Relaxed structures: amorphous SiO2/HfO2 with an oxide layer of 50% Po and 50% Y

Each slab has the added oxide between SiO2 below and HfO2 above. Learned potentials melted, quenched and relaxed it. DFT then relaxed only its middle, for up to 12 steps.

A slab (Hf24O110Po4Si24Y4), relaxed in r2SCAN:
166
Lattice="10.5 0 0 0 10.5 0 0 0 29" pbc="T T F"
O 4.05 3.231 5.024
O 6.595 4.036 5.097
O 1.349 4.02 5.277
O 7.47 6.649 5.288
O 6.12 1.372 5.434
O 5.039 7.69 5.443
O 3.249 5.728 5.507
Si 5.555 2.891 5.609
O 6.96 9.418 5.644
O 9.084 4.483 5.696
Si 2.902 4.169 5.757
Si 7.578 5.099 5.861
Si 6.583 7.89 5.924
O 8.576 0.774 6.116
Si 0.034 3.964 6.261
Si 3.808 7.034 6.271
Si 7.029 0.372 6.37
O 2.605 8.134 6.381
O 0.008 2.388 6.649
O 0.534 10.145 6.613
Si 9.966 0.881 6.926
O 5.448 2.96 7.216
O 2.979 3.756 7.348
Si 1.488 8.949 7.267
O 6.995 5.216 7.397
O 0.316 5.029 7.453
O 6.71 7.757 7.548
O 4.504 6.445 7.645
O 0.514 7.755 7.823
O 6.599 0.377 7.995
Si 6.077 6.374 8.115
Si 4.164 3.02 8.172
O 2.411 9.719 8.353
O 9.461 0.794 8.455
Si 0.559 6.25 8.464
O 3.743 1.508 8.581
O 2.037 5.985 9.051
Si 2.64 0.551 9.288
O 1.29 1.453 9.34
Si 6.443 0.028 9.542
O 4.56 3.883 9.502
O 9.96 6.241 9.678
O 6.017 6.568 9.739
O 5.501 9.223 9.743
Si 10.338 0.904 9.831
O 5.948 1.424 10.243
O 3.607 7.593 10.384
O 7.813 10.327 10.423
Si 2.574 6.372 10.509
Si 5.191 7.837 10.474
O 7.688 3.596 10.59
O 0.239 10.005 10.586
O 3.06 0.154 10.828
O 9.616 1.891 10.866
Si 4.213 3.903 11.092
Si 10.203 6.628 11.246
O 3.216 5.154 11.311
O 1.308 6.829 11.396
Po 7.634 1.642 11.462
O 3.473 2.567 11.522
Po 7.306 5.133 11.748
O 9.554 8.03 11.723
O 5.62 7.731 12.006
Si 10.412 9.389 12.045
Si 3.555 1.057 12.1
O 5.423 4.145 12.161
O 9.435 5.55 12.187
O 4.933 0.549 12.731
O 1.139 8.966 13.084
O 9.624 10.366 13.057
O 2.549 1.212 13.431
O 7.587 4.239 13.605
Si 5.587 7.507 13.638
O 0.92 6.088 13.92
O 7.023 6.83 13.906
O 7.29 0.986 13.992
O 4.473 6.368 14.082
O 2.375 3.789 14.346
Y 2.487 7.542 14.271
O 5.019 8.867 14.314
Y 9.055 6.158 14.473
Hf 5.612 0.335 14.675
Po 8.864 2.212 14.67
Si 2.881 2.253 14.662
Y 5.685 4.512 14.757
Hf 0.031 9.648 14.823
O 4.525 2.242 14.937
Si 1.228 4.836 14.909
O 10.242 4.252 15.215
O 9.491 8.114 15.235
O 9.839 0.821 15.665
O 1.734 8.944 15.729
O 2.057 1.773 15.945
O 7.531 2.564 16.122
O 1.978 5.722 16.092
O 6.814 5.421 16.326
O 6.454 10.02 16.368
O 3.622 0.296 17.931
O 3.637 4.16 17.927
Y 2.115 9.216 17.861
O 8.747 0.404 18.035
O 0.856 0.514 17.977
Po 2.147 2.095 18.019
O 0.964 3.875 17.992
O 3.243 7.31 18.014
Hf 7.291 9.472 18.034
Hf 7.692 2.212 18.145
O 8.811 4.007 18.052
Hf 2.171 5.54 18.086
O 8.166 7.476 18.116
Hf 7.366 5.484 18.188
O 6.342 3.6 18.687
O 6.381 0.821 18.843
O 5.699 8.898 19.142
O 0.502 6.001 19.226
O 5.746 5.95 19.331
O 0.437 8.938 19.302
Hf 4.646 0.275 19.59
Hf 10.056 0.389 19.573
Hf 10.101 3.955 19.577
Hf 4.666 4.075 19.602
Hf 4.422 7.44 19.624
Hf 9.6 7.481 19.623
O 0.673 2.175 19.857
O 3.807 2.191 20.01
O 8.663 2.227 20
O 3.259 5.635 20.08
O 8.583 5.634 20.088
O 3.312 9.186 20.1
O 8.519 9.261 20.093
O 4.526 0.443 21.732
O 9.774 0.444 21.725
O 4.523 3.939 21.732
O 9.773 3.941 21.727
O 4.521 7.437 21.726
O 9.77 7.439 21.721
O 1.996 0.442 21.926
O 7.243 0.439 21.922
O 1.993 3.94 21.926
O 7.242 3.938 21.925
O 1.989 7.44 21.915
O 7.241 7.439 21.915
Hf 3.11 2.192 22.216
Hf 8.358 2.189 22.209
Hf 3.107 5.692 22.21
Hf 8.357 5.69 22.204
Hf 3.107 9.189 22.207
Hf 8.357 9.189 22.202
Hf 0.52 0.439 23.313
Hf 5.771 0.437 23.317
Hf 0.518 3.94 23.315
Hf 5.771 3.938 23.317
Hf 0.518 7.439 23.307
Hf 5.77 7.437 23.31
O 1.664 2.19 23.74
O 4.472 2.192 23.696
O 6.915 2.186 23.736
O 9.721 2.192 23.687
O 1.662 5.693 23.734
O 4.471 5.693 23.687
O 6.915 5.69 23.732
O 9.72 5.695 23.683
O 1.664 9.187 23.732
O 4.473 9.188 23.682
O 6.916 9.185 23.732
O 9.722 9.191 23.677

A slab (Hf24O110Po4Si24Y4), relaxed in r2SCAN:
166
Lattice="10.5 0 0 0 10.5 0 0 0 29" pbc="T T F"
O 5.556 5.339 5.156
O 2.915 6.08 5.183
O 3.831 10.454 5.195
O 4.749 7.971 5.277
O 6.627 9.704 5.299
O 1.243 9.675 5.43
O 7.293 3.114 5.708
Si 4.431 6.442 5.661
O 9.223 9.119 5.698
Si 5.069 9.499 5.735
O 1.045 4.351 5.817
O 0.517 7.113 5.815
Si 2.395 0.167 5.994
O 1.891 1.73 6.048
O 9.864 2.401 6.12
Si 1.555 5.878 6.072
Si 6.113 4.17 6.154
Si 0.204 8.68 6.207
Si 7.862 9.688 6.376
Si 0.844 2.901 6.553
O 4.822 3.277 6.627
Si 8.362 2.306 6.686
O 8.015 0.734 6.865
O 4.457 6.346 7.276
O 5.171 9.845 7.334
O 6.718 4.893 7.493
O 2.683 10.059 7.48
O 7.599 8.615 7.591
O 1.917 5.953 7.654
O 0.293 8.938 7.814
Si 4.509 2.993 8.206
O 8.348 3.036 8.156
O 0.941 3.118 8.166
Si 3.371 5.82 8.338
Si 4.021 10.445 8.316
O 3.85 1.557 8.405
Si 7.117 3.914 8.737
O 3.652 4.265 8.756
O 9.245 6.618 8.85
Si 10.3 7.893 9.027
O 5.867 2.951 9.078
O 9.769 1.256 9.206
Si 7.778 8.933 9.23
Si 0.689 2.038 9.464
O 3.415 6.808 9.627
O 1.746 0.8 9.799
O 9.323 8.926 9.802
O 4.103 10.004 9.837
O 7.451 4.91 9.95
O 0.92 7.22 9.905
O 7.084 7.638 9.93
O 7.474 10.433 9.854
Si 8.167 6.384 10.091
Si 8.686 0.999 10.405
Si 2.302 7.339 10.718
Si 2.74 10.382 10.717
O 7.697 2.254 10.803
O 0.574 2.854 10.854
O 2.261 8.92 11.123
Po 5.819 1.638 11.539
O 8.66 6.305 11.602
O 9.632 0.834 11.729
O 3.302 0.749 11.943
O 2.376 6.423 12.001
Si 10.489 2.175 12.275
O 5.848 3.515 12.477
Y 7.962 4.577 12.781
O 6.544 0.52 12.902
O 9.524 3.221 12.972
O 1.23 1.689 13.192
Po 7.74 8.167 13.378
Si 2.764 1.208 13.476
O 4.039 5.161 13.536
Si 2.991 6.442 13.538
O 3.807 2.455 13.682
O 3.797 7.826 13.715
Si 4.762 3.759 13.812
O 9.564 8.68 13.867
O 7.477 6.273 14.136
O 2.911 10.493 14.459
O 1.774 6.248 14.552
O 6.722 9.005 14.91
O 5.835 3.823 14.993
Hf 4.197 8.959 15.367
Po 7.091 0.659 15.584
Po 0.219 9.088 15.725
O 5.184 0.174 16.055
O 2.603 3.983 16.09
Y 6.286 5.676 16.088
O 9.114 10.412 16.068
O 9.975 4.103 16.165
Hf 1.083 5.266 16.198
O 4.828 7.227 16.177
O 10.213 7.238 16.183
O 2.851 8.895 16.814
O 7.482 1.521 17.382
O 7.775 5.525 17.651
O 2.45 5.779 17.798
O 2.328 2.028 17.896
Hf 3.457 3.734 17.89
O 5.054 5.364 17.947
O 0.048 9.287 17.892
O 4.944 2.321 17.981
O 7.823 9.103 18.024
Y 3.83 0.389 18.082
Hf 9.244 3.9 18.093
O 10.497 5.524 18.118
O 10.078 2.034 18.151
Hf 3.95 7.246 18.154
Y 9.039 7.302 18.246
O 5.037 8.971 18.214
Hf 8.969 0.289 18.336
O 7.577 3.645 19.32
Hf 1.128 2.056 19.511
Hf 6.238 2.096 19.54
O 2.37 7.55 19.503
O 2.261 0.212 19.641
O 2.31 3.882 19.59
Hf 6.39 5.44 19.557
Hf 1.293 5.674 19.627
Hf 6.468 9.07 19.576
Hf 1.138 9.114 19.669
O 7.551 0.427 19.757
O 7.446 7.205 19.751
O 10.233 0.252 20.028
O 5.047 0.374 19.994
O 10.305 3.852 19.972
O 4.952 7.078 19.956
O 10.357 7.342 20.04
O 5.117 3.82 20.106
O 0.942 2.051 21.683
O 6.192 2.051 21.681
O 0.943 5.552 21.685
O 6.193 5.553 21.683
O 0.946 9.046 21.688
O 6.194 9.049 21.684
O 3.665 2.059 21.877
O 8.915 2.05 21.875
O 3.664 5.562 21.879
O 8.916 5.554 21.879
O 3.665 9.057 21.878
O 8.917 9.051 21.878
Hf 4.78 0.307 22.164
Hf 10.031 0.302 22.166
Hf 4.78 3.81 22.165
Hf 10.03 3.803 22.166
Hf 4.783 7.308 22.167
Hf 10.034 7.303 22.17
Hf 2.195 2.058 23.267
Hf 7.443 2.051 23.265
Hf 2.195 5.558 23.271
Hf 7.446 5.552 23.268
Hf 2.198 9.056 23.272
Hf 7.446 9.051 23.268
O 0.899 0.308 23.64
O 6.148 0.306 23.639
O 0.899 3.808 23.641
O 6.149 3.806 23.639
O 0.904 7.302 23.646
O 6.153 7.303 23.641
O 3.341 0.309 23.689
O 8.59 0.301 23.69
O 3.341 3.809 23.691
O 8.59 3.8 23.689
O 3.347 7.31 23.698
O 8.595 7.303 23.696

A slab (Hf24O110Po4Si24Y4), relaxed in r2SCAN:
166
Lattice="10.5 0 0 0 10.5 0 0 0 29" pbc="T T F"
O 7.792 6.409 5.11
O 9.318 0.576 5.223
O 5.131 6.697 5.218
O 0.735 9.336 5.247
O 4.4 3.028 5.3
O 6.5 4.325 5.263
O 9.634 3.344 5.394
O 7.236 1.981 5.549
O 1.735 3.892 5.485
O 2.828 7.731 5.507
O 10.344 5.91 5.601
Si 6.416 5.857 5.685
Si 8.843 1.992 5.884
Si 5.953 2.95 5.865
O 9.013 8.357 5.863
Si 0.259 4.372 6.004
Si 9.833 9.723 5.96
Si 9.035 6.769 6.065
Si 2.049 9.017 6.105
Si 3.193 3.701 6.213
O 2.794 10.474 6.212
Si 3.943 6.858 6.32
O 3.531 5.275 6.694
O 3.059 2.506 7.335
O 6.294 5.914 7.314
O 9.304 1.963 7.453
O 5.747 2.725 7.454
Si 2.815 0.906 7.565
O 0.318 4.396 7.632
O 8.743 6.346 7.638
O 4.352 7.884 7.557
O 1.593 8.544 7.588
O 9.842 10.011 7.56
Si 10.226 0.905 8.287
O 1.346 0.961 8.256
Si 7.461 5.685 8.416
O 3.918 0.04 8.45
O 7.516 4.09 8.733
Si 4.293 8.968 8.8
Si 6.042 3.351 8.9
O 1.696 6.314 8.961
Si 0.83 4.921 9.078
Si 1.666 7.93 9.06
O 4.927 4.496 9.342
O 5.734 8.889 9.521
O 1.996 3.947 9.715
O 7.067 6.535 9.711
O 3.078 8.386 9.739
O 9.8 0.949 9.812
O 0.394 8.407 9.869
O 5.825 2.154 9.96
O 10.103 5.163 10.099
Si 6.851 8.03 10.328
O 8.296 8.754 10.26
Po 3.534 4.794 10.759
Si 9.731 8.509 10.975
Si 9.727 0.868 11.427
Si 5.077 1.951 11.375
O 3.795 2.987 11.6
O 8.143 1.01 11.743
Si 9.893 5.492 11.72
O 4.589 0.475 11.754
O 6.373 7.772 11.846
O 9.743 7.158 11.862
O 10.095 9.805 11.877
O 0.164 1.909 12.145
O 8.385 4.984 12.126
O 6.117 2.438 12.543
O 0.64 4.981 12.575
O 5.257 5.157 12.669
Si 7.295 1.358 13.058
Po 6.964 6.211 13.103
Si 4.81 0.015 13.378
O 6.455 0.042 13.513
O 4.018 9.158 13.652
Po 0.821 2.938 13.997
O 8.142 2.147 14.122
Y 4.722 3.495 14.227
O 4.256 1.268 14.263
Po 1.359 9.228 14.281
O 1.219 0.999 14.703
O 1.939 7.251 14.704
O 2.692 3.448 15.078
O 8.56 6.488 15.174
O 9.978 3.891 15.324
O 5.968 6.351 15.272
O 10.136 8.835 15.284
Y 4.217 7.855 15.464
O 6.167 3.333 15.694
Y 0.245 6.336 15.799
Hf 8.258 2.915 15.956
O 2.421 9.508 15.994
Y 2.975 1.236 16.116
O 5.718 9.173 16.068
Si 7.336 6.33 16.218
O 9.19 1.149 16.311
Hf 9.401 9.881 16.909
O 7.546 4.919 17.021
O 0.959 5.128 17.444
O 1.452 2.22 17.494
O 7.346 7.417 17.454
O 4.154 5.072 17.571
O 0.724 7.677 17.612
O 7.385 2.424 17.737
O 4.155 2.523 17.67
O 4.021 7.804 17.73
O 3.955 10.367 17.769
Hf 5.838 3.804 17.883
Hf 2.462 3.976 18.012
Hf 5.841 9.139 18.011
O 7.816 10.045 18.138
O 0.409 10.247 18.085
Hf 2.244 9.088 18.196
Hf 0.793 1.407 19.227
O 9.386 5.283 19.225
Hf 0.568 6.394 19.218
Hf 4.213 6.421 19.244
Hf 4.103 1.218 19.316
Hf 7.515 1.247 19.308
O 6.028 5.309 19.265
Hf 7.839 6.453 19.323
O 5.79 0.101 19.48
O 2.433 5.335 19.524
O 2.347 0.093 19.616
O 9.402 2.01 19.658
O 5.843 2.62 19.705
O 2.381 7.838 19.743
O 5.855 7.831 19.689
O 2.419 2.688 19.753
O 9.369 7.777 19.75
O 0.638 1.405 21.399
O 4.135 1.407 21.399
O 7.636 1.407 21.401
O 0.638 6.657 21.391
O 4.138 6.658 21.391
O 7.639 6.658 21.392
O 0.638 3.932 21.589
O 4.135 3.932 21.586
O 7.637 3.934 21.588
O 0.637 9.184 21.588
O 4.143 9.185 21.588
O 7.641 9.187 21.585
Hf 2.386 2.815 21.881
Hf 5.885 2.818 21.878
Hf 9.386 2.817 21.88
Hf 2.39 8.069 21.871
Hf 5.891 8.069 21.872
Hf 9.388 8.069 21.874
Hf 0.638 0.152 22.983
Hf 4.14 0.153 22.982
Hf 7.64 0.153 22.982
Hf 0.639 5.405 22.976
Hf 4.137 5.405 22.974
Hf 7.638 5.406 22.976
O 2.386 6.698 23.344
O 5.888 6.701 23.346
O 9.391 6.699 23.348
O 2.386 1.446 23.357
O 5.883 1.45 23.355
O 9.39 1.448 23.355
O 2.388 4.256 23.406
O 5.886 4.26 23.4
O 9.387 4.258 23.403
O 2.391 9.503 23.401
O 5.893 9.506 23.404
O 9.386 9.504 23.407

A slab (Hf24O110Po4Si24Y4), relaxed in r2SCAN:
166
Lattice="10.5 0 0 0 10.5 0 0 0 29" pbc="T T F"
O 3.676 7.601 5.002
O 3.082 10.198 5.136
O 5.307 5.463 5.217
O 2.122 2.226 5.298
O 2.661 4.949 5.292
O 0.123 4.007 5.494
O 5.762 9.239 5.509
Si 3.829 6.07 5.599
O 0.396 0.261 5.726
O 7.292 7.121 5.742
Si 4.127 9.036 5.681
O 7.866 4.524 5.751
O 8.358 9.813 5.806
Si 1.979 0.696 5.874
O 8.884 2.026 5.852
Si 1.704 3.715 5.855
Si 6.698 5.622 6.098
Si 9.169 3.607 6.176
Si 7.172 8.71 6.175
Si 9.377 0.523 6.304
O 3.804 6.419 7.182
O 4.008 9.13 7.297
O 2.336 0.606 7.469
O 1.901 3.538 7.458
O 6.119 5.39 7.65
O 9.402 3.874 7.761
O 7.287 8.563 7.808
O 9.405 0.626 7.931
O 8.967 6.445 8.045
Si 3.455 10.267 8.293
Si 4.685 5.792 8.373
Si 9.754 5.168 8.666
O 0.86 5.498 8.718
Si 8.414 7.812 8.719
O 4.608 0.813 8.816
Si 2.046 4.327 8.866
O 7.112 1.098 9.046
O 3.646 4.732 9.026
O 9.84 8.479 9.248
Si 8.679 0.888 9.4
O 5.029 6.866 9.538
O 2.788 9.662 9.649
Si 5.825 0.45 9.776
O 5.86 9.338 10.024
O 9.344 2.209 10.075
O 1.606 3.474 10.107
O 9.177 4.87 10.143
O 7.61 7.404 10.058
Si 6.071 7.767 10.395
O 8.532 10.362 10.711
O 1.998 6.876 10.909
Si 9.165 3.499 10.993
Po 0.221 7.724 11.071
O 5.512 1.123 11.221
Si 2.571 10.099 11.212
O 2.462 1.127 11.559
O 1.126 9.421 11.667
O 5.911 7.353 11.939
Y 1.951 3.072 12.111
O 7.94 3.507 12.082
O 3.929 9.575 12.058
O 10.265 3.773 12.235
Si 8.225 10.109 12.317
Si 5.127 0.154 12.467
O 3.319 4.678 12.469
Po 3.654 6.585 12.515
O 8.837 8.641 12.783
O 6.591 9.938 12.767
O 8.971 0.635 13.272
Si 8.936 4.032 13.309
O 4.514 0.991 13.702
O 8.575 5.591 13.673
O 2.043 7.333 13.708
Y 7.159 7.323 13.784
O 4.917 6.246 14.376
O 2.536 2.826 14.471
O 9.26 3.347 14.68
Si 3.997 2.023 14.828
Y 9.79 9.845 14.764
O 5.13 3.121 15.027
O 1.282 0.018 15.153
O 1.06 5.104 15.303
O 7.881 8.822 15.39
Si 1.915 3.77 15.719
Po 2.14 6.997 15.684
Hf 5.503 4.893 15.914
O 7.1 6.386 15.925
Y 8.985 5.046 15.988
O 0.403 7.978 16.026
O 3.521 1.136 16.14
O 3.292 8.973 16.2
Si 2.429 10.394 16.227
O 3.358 4.311 16.4
O 7.173 3.853 16.45
O 1.006 2.882 16.688
Po 7.318 8.146 17.251
O 9.107 7.021 17.719
O 5.125 7.126 17.694
O 1.795 10.192 17.773
O 9.079 9.698 17.863
O 5.42 4.662 18.025
O 5.47 9.789 18.026
O 8.954 2.028 18.086
O 9.126 4.481 18.155
O 2.019 7.523 18.162
Hf 0.119 8.373 18.198
O 1.828 4.718 18.334
Hf 3.889 8.548 18.271
Hf 7.211 3.179 18.395
Hf 3.653 3.527 18.353
O 5.218 2.179 18.543
Hf 0.246 3.156 18.574
O 2.361 2.197 18.996
Hf 8.903 0.504 19.509
O 7.213 6.964 19.531
Hf 5.657 0.457 19.621
Hf 8.925 5.86 19.627
Hf 5.478 6.001 19.591
Hf 1.803 0.469 19.69
Hf 1.964 6.072 19.713
O 7.267 1.699 19.831
O 0.119 7.02 19.758
O 0.12 1.625 19.903
O 3.804 7.165 19.896
O 7.204 4.459 20.027
O 0.234 9.613 19.966
O 3.675 9.961 19.973
O 3.769 4.551 20.082
O 7.256 9.749 20.104
O 0.151 4.478 20.181
O 1.958 0.387 21.746
O 5.458 0.39 21.741
O 8.949 0.389 21.743
O 1.96 5.638 21.751
O 5.462 5.641 21.753
O 8.951 5.64 21.755
O 1.962 3.11 21.94
O 5.459 3.113 21.945
O 8.957 3.113 21.942
O 1.961 8.36 21.942
O 5.464 8.359 21.945
O 8.96 8.359 21.942
Hf 0.211 4.226 22.231
Hf 3.711 4.226 22.233
Hf 7.208 4.229 22.236
Hf 0.21 9.474 22.228
Hf 3.713 9.473 22.226
Hf 7.21 9.475 22.226
Hf 1.96 1.637 23.329
Hf 5.459 1.635 23.329
Hf 8.957 1.639 23.328
Hf 1.961 6.889 23.334
Hf 5.462 6.888 23.339
Hf 8.96 6.89 23.338
O 0.203 0.342 23.699
O 3.712 0.339 23.699
O 7.205 0.342 23.701
O 0.211 5.592 23.706
O 3.711 5.592 23.708
O 7.208 5.593 23.716
O 0.211 2.783 23.752
O 3.708 2.782 23.759
O 7.208 2.784 23.759
O 0.211 8.035 23.757
O 3.711 8.034 23.757
O 7.213 8.037 23.761

A slab (Hf24O110Po4Si24Y4), relaxed in r2SCAN:
166
Lattice="10.5 0 0 0 10.5 0 0 0 29" pbc="T T F"
O 2.317 4.683 5.151
O 4.77 3.497 5.344
O 10.159 4.002 5.313
O 4.715 6.122 5.421
O 7.372 3.883 5.703
Si 3.841 4.795 5.743
O 1.594 2.268 5.924
Si 1.159 3.825 5.939
O 6.919 7.622 5.955
O 6.469 1.469 6.176
Si 6.066 3.047 6.227
O 2.811 0.039 6.297
Si 8.874 3.632 6.264
O 8.157 9.908 6.297
Si 5.41 7.195 6.431
O 4.389 8.449 6.499
O 8.982 2.022 6.558
O 9.612 7.793 6.711
Si 8.081 8.376 6.839
Si 7.846 0.887 6.854
Si 2.26 1.358 7.073
Si 3.17 9.232 7.19
O 3.602 4.779 7.342
O 1.856 8.238 7.357
O 1.033 4.197 7.526
O 8.996 4.578 7.587
O 5.712 3.369 7.799
Si 0.318 7.854 7.832
O 3.384 2.216 7.885
O 5.585 6.609 7.946
O 1.217 0.791 8.176
Si 4.162 3.597 8.284
O 7.768 0.681 8.439
Si 10.361 4.846 8.44
O 7.567 8.204 8.398
O 0.245 6.421 8.606
O 3.718 9.927 8.566
O 10.392 9.069 8.808
Si 6.391 7.38 9.124
Si 0.485 0.012 9.375
O 10.117 3.953 9.77
O 5.478 8.504 9.837
Si 4.718 9.912 9.831
O 5.722 0.707 9.94
Si 7.338 0.913 9.948
O 3.92 3.842 9.872
O 10.084 1.226 10.005
O 6.983 6.37 10.211
O 7.858 2.394 10.397
Si 9.495 2.665 10.553
O 1.382 9.981 10.606
O 7.922 10.339 11.028
O 3.896 10.017 11.199
Si 3.356 3.727 11.41
O 1.916 4.308 11.786
Si 7.381 6.688 11.769
O 8.542 7.866 11.763
O 3.411 2.116 11.877
O 9.738 2.909 12.12
Si 1.172 9.412 12.117
Si 8.598 9.404 12.2
Si 3.573 0.575 12.362
O 4.333 4.715 12.351
O 6.048 7.317 12.439
O 1.417 7.875 12.398
O 7.971 5.393 12.456
O 10.136 9.866 12.524
O 2.193 10.428 13.017
Y 1.885 5.963 13.348
O 4.806 0.4 13.423
Po 6.72 1.218 13.426
O 7.735 9.726 13.545
O 5.659 2.978 13.702
Po 0.564 2.352 13.771
Si 4.928 4.413 13.853
Y 8.623 4.257 14.06
Po 5.32 8.252 14.127
O 9.112 1.897 14.338
O 0.371 4.296 14.25
O 3.474 7.346 14.261
O 5.808 5.594 14.508
O 3.575 4.3 14.875
O 1.166 6.77 15.342
O 6.816 0.857 15.368
O 7.199 3.725 15.605
O 6.516 7.723 15.689
O 0.698 1.896 15.824
Hf 2.383 8.38 15.821
O 8.845 5.761 15.879
Y 9.233 0.269 16.012
O 0.813 9.543 16.126
O 4.33 9.044 16.157
Hf 6.802 5.717 16.347
Si 3.868 3.834 16.448
O 4.505 2.375 16.46
Hf 6.547 2.261 16.856
Po 0.05 5.966 17.016
O 4.971 4.879 17.124
O 2.512 3.842 17.398
O 8.287 1.635 17.475
Hf 5.986 8.994 17.499
O 7.993 9.534 17.47
O 9.952 7.779 17.638
O 2.193 7.706 17.685
Hf 1.115 1.987 17.77
O 2.315 0.374 18
O 7.264 4.134 17.987
O 6.83 7.08 17.996
O 5.936 0.539 18.134
O 10.23 0.596 18.181
Hf 0.744 9.34 18.343
O 10.395 3.409 18.531
O 9.427 5.807 18.966
O 4.552 8.831 18.951
Hf 8.197 0.331 19.153
Hf 5.739 4.528 19.244
Y 3.979 0.626 19.335
O 4.544 2.956 19.337
Hf 8.424 7.613 19.276
Hf 8.753 3.963 19.438
Hf 2.753 4.108 19.492
O 4.243 5.732 19.491
Hf 3.196 7.496 19.469
O 9.639 9.23 19.635
O 1.973 2.307 19.825
O 7.498 2.289 19.936
O 1.794 5.812 19.901
O 1.954 9.07 19.945
O 7.104 9.203 19.888
O 7.22 5.601 20.064
O 3.195 0.502 21.551
O 8.447 0.495 21.559
O 3.193 4.004 21.555
O 8.444 4.001 21.559
O 3.189 7.511 21.553
O 8.441 7.5 21.558
O 0.67 0.503 21.746
O 0.668 4.004 21.747
O 0.665 7.505 21.747
O 5.916 7.502 21.75
O 5.921 0.502 21.752
O 5.92 4.002 21.753
Hf 1.786 2.253 22.037
Hf 7.036 2.251 22.045
Hf 1.782 5.756 22.038
Hf 7.033 5.754 22.043
Hf 1.785 9.254 22.035
Hf 7.034 9.252 22.043
Hf 4.448 0.501 23.137
Hf 9.703 0.499 23.139
Hf 4.449 4.001 23.14
Hf 9.7 4.001 23.14
Hf 4.446 7.504 23.138
Hf 9.698 7.502 23.139
O 3.157 2.255 23.508
O 8.409 2.254 23.514
O 3.153 5.758 23.509
O 8.407 5.754 23.513
O 3.156 9.258 23.509
O 8.407 9.251 23.516
O 0.349 2.251 23.56
O 5.597 2.251 23.565
O 0.347 5.753 23.562
O 5.594 5.753 23.566
O 0.349 9.252 23.562
O 5.596 9.25 23.565
